Relaxed point defects in MgCd3Te4 (P-43m)

Each is one defect in a periodic cell, named by the atoms that it adds and removes. Nearby atoms may have rearranged, and its site needn't be the most stable one. Unless it was free, the lattice is the bulk crystal's, which may come from another functional.

One interstitial I atom (Cd24IMg8Te32, net moment 1 μB), relaxed in r2SCAN+rVV10 with the lattice free:
65
Lattice="13.0532 -0.0979 -0.073 -0.0984 13.0684 0.056 12.8806 13.0271 13.0743" pbc="T T T"
Mg 12.954 12.997 0.019
Te 5.652 10.369 0.931
Te 8.077 1.535 1.535
Te 11.303 4.911 1.488
I 4.076 12.988 1.53
Te 14.294 1.847 1.592
Te 4.834 4.882 1.584
Te 8.188 7.965 1.599
Te 14.578 8.057 1.559
Te 11.289 11.386 1.576
Cd 6.436 3.181 3.18
Cd 3.188 6.503 3.231
Cd 12.928 9.734 3.161
Cd 9.66 13.028 3.224
Cd 12.762 3.43 3.331
Cd 9.776 6.413 3.291
Cd 6.613 9.576 3.418
Cd 15.58 13.59 3.731
Te 8.036 4.851 4.861
Te 14.56 4.918 4.905
Te 17.823 8.03 4.876
Te 11.343 8.131 4.885
Te 14.458 11.359 4.938
Te 8.016 11.458 4.941
Te 11.234 14.643 4.948
Te 17.785 14.713 5.031
Mg 6.456 6.513 6.474
Mg 12.939 6.531 6.512
Cd 16.221 9.734 6.497
Cd 9.683 9.774 6.508
Mg 19.395 12.943 6.491
Mg 12.868 13.012 6.533
Cd 9.589 16.31 6.549
Cd 16.081 16.325 6.595
Te 8.045 8.122 8.106
Te 14.527 8.145 8.119
Te 11.326 11.391 8.139
Te 17.816 11.359 8.144
Te 17.796 17.931 8.091
Te 14.461 14.625 8.16
Te 7.968 14.667 8.151
Te 11.237 17.956 8.16
Cd 9.703 13.068 9.707
Cd 19.43 16.279 9.683
Cd 16.03 19.432 9.669
Cd 12.965 9.808 9.823
Cd 16.171 13.024 9.769
Cd 12.839 16.293 9.803
Cd 9.605 19.587 9.816
Cd 19.378 22.721 9.77
Te 21.144 11.351 11.247
Te 17.837 14.672 11.333
Te 17.742 20.956 11.262
Te 14.459 17.912 11.45
Te 21.009 17.883 11.392
Te 11.257 14.645 11.461
Te 11.23 21.21 11.472
Te 14.464 24.503 11.557
Mg 19.447 12.893 12.902
Cd 16.063 22.584 12.901
Cd 16.114 16.196 13.046
Cd 22.617 16.176 12.984
Mg 19.368 19.488 13.018
Mg 12.843 19.562 13.048
Cd 22.569 22.728 12.998
